Relaxed structures: RuPd7

In RuPd7, one Ru atom in 4 was replaced by Mn, Ni or Mo. All runs used one cell of 32 atoms, in which the atoms and the lattice relaxed.

RuPd7 (Fm-3m), relaxed in PBEsol (our DFT code):
{"group": "Fm-3m", "cell": {"a": 7.719}, "sites": [["Pd", "4b", 0, 0, 0.5], ["Pd", "24d", 0, 0.25, 0.25], ["Ru", "4a", 0, 0, 0]]}

RuPd7 (Fm-3m), relaxed in HSE06 (our DFT code):
{"group": "Fm-3m", "cell": {"a": 7.764}, "sites": [["Pd", "4b", 0, 0, 0.5], ["Pd", "24d", 0, 0.25, 0.25], ["Ru", "4a", 0, 0, 0]]}

RuPd7 (Fm-3m), relaxed in HISS (our DFT code):
{"group": "Fm-3m", "cell": {"a": 7.764}, "sites": [["Pd", "4b", 0, 0, 0.5], ["Pd", "24d", 0, 0.25, 0.25], ["Ru", "4a", 0, 0, 0]]}

Mn substituting for Ru in RuPd7 (Fm-3m), 1 in 4, spin-polarized, relaxed in PBEsol (our DFT code):
{"group": "Pm-3m", "cell": {"a": 7.725}, "sites": [["Mn", "1a", 0, 0, 0], ["Pd", "1b", 0.5, 0.5, 0.5], ["Pd", "3d", 0, 0, 0.5], ["Pd", "12i", 0, 0.2509, 0.2509], ["Pd", "12j", 0.25, 0.25, 0.5], ["Ru", "3c", 0, 0.5, 0.5]]}

Mn substituting for Ru in RuPd7 (Fm-3m), 1 in 4, spin-polarized, relaxed in r2SCAN (VASP) (doubtful):
{"group": "Pm-3m", "cell": {"a": 7.799}, "sites": [["Mn", "1a", 0, 0, 0], ["Pd", "1b", 0.5, 0.5, 0.5], ["Pd", "3d", 0, 0, 0.5], ["Pd", "12i", 0, 0.252, 0.252], ["Pd", "12j", 0.2502, 0.2502, 0.5], ["Ru", "3c", 0, 0.5, 0.5]]}

Mn substituting for Ru in RuPd7 (Fm-3m), 1 in 4, spin-polarized, relaxed in HSE06 (our DFT code) (doubtful):
{"group": "Pm-3m", "cell": {"a": 7.837}, "sites": [["Mn", "1a", 0, 0, 0], ["Pd", "1b", 0.5, 0.5, 0.5], ["Pd", "3d", 0, 0, 0.5], ["Pd", "12i", 0, 0.2516, 0.2516], ["Pd", "12j", 0.2511, 0.2511, 0.5], ["Ru", "3c", 0, 0.5, 0.5]]}

Mn substituting for Ru in RuPd7 (Fm-3m), 1 in 4, spin-polarized, relaxed in HISS (our DFT code) (doubtful):
{"group": "Pm-3m", "cell": {"a": 7.844}, "sites": [["Mn", "1a", 0, 0, 0], ["Pd", "1b", 0.5, 0.5, 0.5], ["Pd", "3d", 0, 0, 0.5], ["Pd", "12i", 0, 0.2518, 0.2518], ["Pd", "12j", 0.2511, 0.2511, 0.5], ["Ru", "3c", 0, 0.5, 0.5]]}

Ni substituting for Ru in RuPd7 (Fm-3m), 1 in 4, relaxed in PBEsol (our DFT code):
{"group": "Pm-3m", "cell": {"a": 7.707}, "sites": [["Ni", "1a", 0, 0, 0], ["Pd", "1b", 0.5, 0.5, 0.5], ["Pd", "3d", 0, 0, 0.5], ["Pd", "12i", 0, 0.2501, 0.2501], ["Pd", "12j", 0.25, 0.25, 0.5], ["Ru", "3c", 0, 0.5, 0.5]]}

Ni substituting for Ru in RuPd7 (Fm-3m), 1 in 4, relaxed in r2SCAN (VASP):
{"group": "Pm-3m", "cell": {"a": 7.775}, "sites": [["Ni", "1a", 0, 0, 0], ["Pd", "1b", 0.5, 0.5, 0.5], ["Pd", "3d", 0, 0, 0.5], ["Pd", "12i", 0, 0.2502, 0.2502], ["Pd", "12j", 0.2501, 0.2501, 0.5], ["Ru", "3c", 0, 0.5, 0.5]]}

Ni substituting for Ru in RuPd7 (Fm-3m), 1 in 4, relaxed in HSE06 (our DFT code):
{"group": "Pm-3m", "cell": {"a": 7.756}, "sites": [["Ni", "1a", 0, 0, 0], ["Pd", "1b", 0.5, 0.5, 0.5], ["Pd", "3d", 0, 0, 0.5], ["Pd", "12i", 0, 0.2514, 0.2514], ["Pd", "12j", 0.2505, 0.2505, 0.5], ["Ru", "3c", 0, 0.5, 0.5]]}

Ni substituting for Ru in RuPd7 (Fm-3m), 1 in 4, relaxed in HISS (our DFT code):
{"group": "Pm-3m", "cell": {"a": 7.754}, "sites": [["Ni", "1a", 0, 0, 0], ["Pd", "1b", 0.5, 0.5, 0.5], ["Pd", "3d", 0, 0, 0.5], ["Pd", "12i", 0, 0.2511, 0.2511], ["Pd", "12j", 0.2504, 0.2504, 0.5], ["Ru", "3c", 0, 0.5, 0.5]]}

Mo substituting for Ru in RuPd7 (Fm-3m), 1 in 4, spin-polarized, relaxed in PBEsol (our DFT code):
{"group": "Pm-3m", "cell": {"a": 7.731}, "sites": [["Mo", "1a", 0, 0, 0], ["Pd", "1b", 0.5, 0.5, 0.5], ["Pd", "3d", 0, 0, 0.5], ["Pd", "12i", 0, 0.2487, 0.2487], ["Pd", "12j", 0.2496, 0.2496, 0.5], ["Ru", "3c", 0, 0.5, 0.5]]}

Mo substituting for Ru in RuPd7 (Fm-3m), 1 in 4, spin-polarized, relaxed in r2SCAN (VASP) (doubtful):
{"group": "Pm-3m", "cell": {"a": 7.797}, "sites": [["Mo", "1a", 0, 0, 0], ["Pd", "1b", 0.5, 0.5, 0.5], ["Pd", "3d", 0, 0, 0.5], ["Pd", "12i", 0, 0.2486, 0.2486], ["Pd", "12j", 0.2497, 0.2497, 0.5], ["Ru", "3c", 0, 0.5, 0.5]]}

Mo substituting for Ru in RuPd7 (Fm-3m), 1 in 4, spin-polarized, relaxed in HSE06 (our DFT code) (doubtful):
{"group": "Pm-3m", "cell": {"a": 7.83}, "sites": [["Mo", "1a", 0, 0, 0], ["Pd", "1b", 0.5, 0.5, 0.5], ["Pd", "3d", 0, 0, 0.5], ["Pd", "12i", 0, 0.2483, 0.2483], ["Pd", "12j", 0.2508, 0.2508, 0.5], ["Ru", "3c", 0, 0.5, 0.5]]}

Mo substituting for Ru in RuPd7 (Fm-3m), 1 in 4, spin-polarized, relaxed in HISS (our DFT code) (doubtful):
{"group": "Pm-3m", "cell": {"a": 7.844}, "sites": [["Mo", "1a", 0, 0, 0], ["Pd", "1b", 0.5, 0.5, 0.5], ["Pd", "3d", 0, 0, 0.5], ["Pd", "12i", 0, 0.2496, 0.2496], ["Pd", "12j", 0.2502, 0.2502, 0.5], ["Ru", "3c", 0, 0.5, 0.5]]}
